Relaxed structures from a DFT study of a free-standing (011) film of 8 cation layers cut from polar orthorhombic (Pca21) HfO2; polar axis c, with 3 × (O replaced by 2 F) on each face per 37 Å² cell

They can include metastable forms, forms that only their symmetry keeps from distorting, and reference structures, such as a clean host or a free molecule. Many lattices were held, and may come from another functional. Learned potentials proposed many of the starting structures, and made any amorphous part.

A film (12 F, 16 Hf and 26 O atoms), relaxed in r2SCAN+rVV10:
54
Lattice="5.2247 0 0 0 7.1084 0 0 0 30.8" pbc="T T F"
F 0.103 3.274 7.011
F 4.886 5.81 8.06
Hf 5.101 3.268 8.875
F 2.104 6.36 9.025
O 4.001 1.607 9.064
Hf 0.208 0.08 9.346
O 1.286 1.912 9.294
F 3.325 4.171 9.539
F 0.579 4.807 10.151
Hf 2.752 1.619 10.821
O 4.039 6.836 10.812
O 1.347 0.086 11.143
Hf 2.486 5.327 11.107
F 4.638 2.725 11.208
O 2.013 3.308 11.606
O 3.889 5.051 12.604
O 3.351 1.096 12.818
O 1.284 5.389 12.84
Hf 5.076 7.003 12.768
Hf 0.299 3.525 12.988
O 0.779 1.559 13.346
O 4.189 3.289 14.527
Hf 2.843 5.198 14.53
Hf 2.531 1.672 14.645
O 1.598 3.545 14.585
O 4.522 6.499 14.65
O 1.894 6.878 15.029
O 3.756 1.511 16.378
O 1.124 1.759 16.372
O 3.415 4.766 16.415
Hf 5.071 3.377 16.504
Hf 0.158 6.991 16.499
O 0.834 5.067 16.695
O 1.683 6.991 17.925
Hf 2.615 1.623 18.123
Hf 2.481 5.15 18.185
O 4.227 6.696 18.2
O 4.088 3.254 18.34
O 1.48 3.303 18.425
F 0.443 1.495 19.647
O 0.899 5.347 19.731
O 3.145 1.074 20.006
Hf 5.188 3.562 20.06
O 3.462 5.089 20.158
Hf 4.737 6.816 20.234
O 1.658 3.277 21.244
O 1.085 0.054 21.644
F 4.286 2.55 21.678
Hf 2.02 5.296 21.731
Hf 2.395 1.58 21.908
F 5.201 4.903 21.932
F 3.599 6.843 22.073
F 2.494 4.773 23.476
F 2.558 1.66 23.789

A film (12 F, 16 Hf and 26 O atoms), relaxed in r2SCAN+rVV10:
54
Lattice="5.2247 0 0 0 7.1084 0 0 0 30.6" pbc="T T F"
F 0.159 3.579 7.006
F 4.933 6.471 7.422
F 2.324 6.527 8.829
F 3.929 1.659 8.87
Hf 0.026 3.361 8.863
Hf 0.338 7.029 9.119
O 1.239 1.807 9.165
F 3.373 4.184 9.268
O 0.672 5.001 9.731
O 4.106 6.916 10.614
Hf 2.733 1.577 10.72
Hf 2.481 5.32 10.849
O 1.437 0.05 11.031
F 4.615 2.742 10.969
O 1.975 3.314 11.353
O 3.897 5.046 12.386
O 1.293 5.36 12.65
Hf 5.107 6.983 12.562
O 3.386 1.136 12.652
Hf 0.291 3.531 12.794
O 0.797 1.568 13.115
O 4.183 3.294 14.333
Hf 2.845 5.199 14.31
O 1.589 3.545 14.394
O 4.52 6.495 14.447
Hf 2.524 1.678 14.466
O 1.885 6.878 14.816
O 3.748 1.512 16.186
O 1.111 1.757 16.174
O 3.407 4.772 16.211
Hf 5.063 3.382 16.305
Hf 0.15 6.986 16.299
O 0.828 5.067 16.505
O 1.683 6.992 17.721
Hf 2.608 1.624 17.933
Hf 2.481 5.151 17.984
O 4.225 6.695 18.004
O 4.084 3.258 18.143
O 1.477 3.304 18.23
F 0.443 1.494 19.447
O 0.901 5.35 19.535
O 3.145 1.075 19.811
Hf 5.189 3.565 19.861
O 3.463 5.09 19.962
Hf 4.738 6.817 20.037
O 1.658 3.278 21.047
O 1.086 0.056 21.449
F 4.287 2.552 21.479
Hf 2.022 5.298 21.533
Hf 2.396 1.582 21.714
F 5.203 4.907 21.734
F 3.6 6.845 21.877
F 2.498 4.773 23.277
F 2.566 1.663 23.594

A film (12 F, 16 Hf and 26 O atoms), relaxed in r2SCAN+rVV10:
54
Lattice="5.2247 0 0 0 7.1084 0 0 0 30.9" pbc="T T F"
F 0.063 3.271 7.011
F 4.84 5.791 8.086
Hf 5.052 3.275 8.875
F 2.051 6.355 9.034
O 3.954 1.612 9.063
O 1.239 1.921 9.305
Hf 0.158 0.089 9.354
F 3.274 4.165 9.55
F 0.533 4.794 10.173
Hf 2.706 1.617 10.832
O 3.99 6.846 10.813
O 1.295 0.093 11.147
Hf 2.443 5.337 11.108
F 4.587 2.712 11.214
O 1.972 3.306 11.627
O 3.852 5.061 12.593
O 3.293 1.072 12.834
O 1.25 5.394 12.837
Hf 5.031 7.012 12.79
Hf 0.256 3.542 12.965
O 0.723 1.577 13.362
O 4.088 3.287 14.472
Hf 2.803 5.211 14.53
O 1.494 3.572 14.623
Hf 2.477 1.687 14.669
O 4.514 6.455 14.662
O 1.853 6.884 15.025
O 3.759 1.474 16.339
O 1.125 1.773 16.412
Hf 5.061 3.384 16.373
O 3.402 4.778 16.402
Hf 0.175 6.975 16.533
O 0.825 5.048 16.757
O 1.755 6.977 17.887
Hf 2.667 1.637 18.152
O 4.222 3.205 18.245
Hf 2.586 5.188 18.221
O 4.263 6.653 18.256
O 1.647 3.365 18.485
F 0.525 1.44 19.47
Hf 0.149 3.536 19.936
O 3.226 1.18 20.009
O 1.101 5.421 19.98
O 3.727 4.957 20.174
Hf 4.734 6.856 20.311
O 1.724 3.201 21.197
F 0.994 0.494 21.644
F 4.517 2.59 21.628
Hf 2.32 5.131 21.825
O 3.49 6.818 21.976
Hf 2.697 1.691 22.074
F 0.506 5.273 22.52
F 3.072 3.909 23.159
F 2.227 1.397 23.889

A film (12 F, 16 Hf and 26 O atoms), relaxed in r2SCAN+rVV10:
54
Lattice="5.2247 0 0 0 7.1084 0 0 0 30.6" pbc="T T F"
F 0.219 3.187 6.982
F 4.621 5.649 7.759
F 1.954 6.844 8.111
F 4.035 1.533 8.63
Hf 5.011 3.583 8.79
Hf 0.227 6.998 8.98
F 1.28 2.041 9.07
F 3.111 4.214 9.147
O 0.712 5.049 9.707
O 3.964 6.848 10.462
O 1.347 0.123 10.742
Hf 2.822 1.68 10.684
O 4.572 2.772 10.74
Hf 2.422 5.352 10.873
O 1.956 3.322 11.37
O 3.836 5.087 12.329
O 3.29 1.058 12.539
O 1.222 5.415 12.544
Hf 5.041 6.973 12.451
Hf 0.169 3.521 12.551
O 0.698 1.551 13.039
O 4.042 3.303 14.109
Hf 2.456 1.762 14.345
O 1.419 3.594 14.293
Hf 2.793 5.18 14.318
O 4.533 6.409 14.351
O 1.91 6.911 14.775
O 3.836 1.521 15.888
Hf 5.083 3.426 16.03
O 1.211 1.81 16.09
Hf 0.193 7.056 16.138
O 3.342 4.613 16.172
O 0.815 5.114 16.481
Hf 2.784 1.615 17.735
O 4.066 6.764 17.666
O 1.417 0.032 17.925
O 4.502 2.945 17.933
Hf 2.439 5.23 18.048
O 1.878 3.268 18.339
O 0.913 5.215 19.447
O 3.411 1.105 19.551
Hf 5.051 6.917 19.568
O 3.664 5.199 19.728
Hf 0.042 3.415 19.772
O 0.798 1.516 20.178
O 3.902 3.085 21.257
Hf 2.518 1.561 21.367
F 1.56 3.542 21.351
F 1.841 6.596 21.41
F 4.167 0.022 21.564
Hf 3.199 4.999 21.884
F 5.053 5.058 22.344
F 2.361 1.446 23.248
F 2.512 4.797 23.618

A film (12 F, 16 Hf and 26 O atoms), relaxed in r2SCAN+rVV10:
54
Lattice="5.2247 0 0 0 7.1084 0 0 0 30.4" pbc="T T F"
F 0.204 3.209 7.015
F 4.6 5.667 7.792
F 1.932 6.87 8.12
F 4.03 1.553 8.661
Hf 5.004 3.597 8.825
Hf 0.215 7.018 9.002
F 1.276 2.067 9.104
F 3.103 4.228 9.185
O 0.706 5.07 9.732
O 3.951 6.869 10.489
Hf 2.811 1.705 10.729
O 1.334 0.143 10.765
O 4.566 2.785 10.78
Hf 2.411 5.374 10.899
O 1.945 3.348 11.409
O 3.838 5.1 12.348
Hf 5.032 7.001 12.463
O 3.273 1.071 12.577
Hf 0.165 3.539 12.599
O 1.222 5.444 12.577
O 0.689 1.569 13.074
O 4.034 3.317 14.151
O 1.407 3.626 14.341
Hf 2.794 5.195 14.314
Hf 2.444 1.779 14.407
O 4.517 6.438 14.361
O 1.893 6.905 14.826
O 3.787 1.55 15.947
O 1.177 1.824 16.096
Hf 5.058 3.416 16.107
Hf 0.154 7.107 16.133
O 3.326 4.641 16.192
O 0.732 5.146 16.583
O 3.989 6.852 17.67
O 1.347 0.071 17.915
Hf 2.782 1.627 17.918
O 4.532 2.811 18.001
Hf 2.438 5.34 17.982
O 1.838 3.365 18.266
O 3.874 5.012 19.466
Hf 5.007 6.952 19.532
Hf 0.307 3.505 19.727
O 1.23 5.415 19.73
O 3.238 0.981 19.756
O 0.625 1.513 20.211
O 2.002 3.396 21.016
F 4.672 3.846 21.547
Hf 2.948 5.041 21.498
F 4.505 6.438 21.465
Hf 2.136 1.567 21.797
F 1.802 6.653 21.95
F 3.902 1.587 22.471
F 2.958 4.674 23.34
F 1.201 1.909 23.385

A film (12 F, 16 Hf and 26 O atoms), relaxed in r2SCAN+rVV10:
54
Lattice="5.2247 0 0 0 7.1084 0 0 0 30.5" pbc="T T F"
F 0.069 3.57 7.001
F 5.038 6.57 7.089
F 4.067 1.599 8.571
F 2.391 6.543 8.718
Hf 0.359 7.047 8.814
Hf 0.166 3.332 8.874
O 1.384 1.735 8.975
F 3.4 4.199 9.02
O 0.694 5.118 9.548
O 4.19 6.94 10.404
Hf 2.941 1.672 10.465
Hf 2.544 5.284 10.6
O 4.591 2.773 10.74
F 1.489 0.112 10.855
O 1.942 3.335 11.059
O 3.834 5.097 12.187
O 3.306 1.06 12.429
O 1.253 5.392 12.351
Hf 5.047 6.972 12.428
Hf 0.205 3.557 12.45
O 0.729 1.574 12.907
O 4.055 3.32 13.981
Hf 2.467 1.751 14.205
O 1.437 3.592 14.175
Hf 2.78 5.175 14.164
O 4.515 6.383 14.268
O 1.877 6.902 14.62
O 3.84 1.509 15.759
Hf 5.073 3.428 15.909
O 1.214 1.809 15.97
O 3.326 4.605 16.042
Hf 0.198 7.06 16.042
O 0.806 5.111 16.367
Hf 2.781 1.613 17.609
O 4.062 6.76 17.552
O 1.419 0.027 17.807
O 4.492 2.945 17.809
Hf 2.436 5.216 17.921
O 1.871 3.258 18.226
O 0.903 5.208 19.319
O 3.406 1.105 19.43
Hf 5.042 6.909 19.458
O 3.655 5.191 19.61
Hf 0.031 3.411 19.651
O 0.787 1.511 20.059
O 3.892 3.082 21.14
Hf 2.507 1.558 21.242
F 1.547 3.539 21.231
F 1.826 6.589 21.281
F 4.153 0.015 21.444
Hf 3.186 4.993 21.765
F 5.038 5.056 22.232
F 2.352 1.431 23.123
F 2.5 4.788 23.499
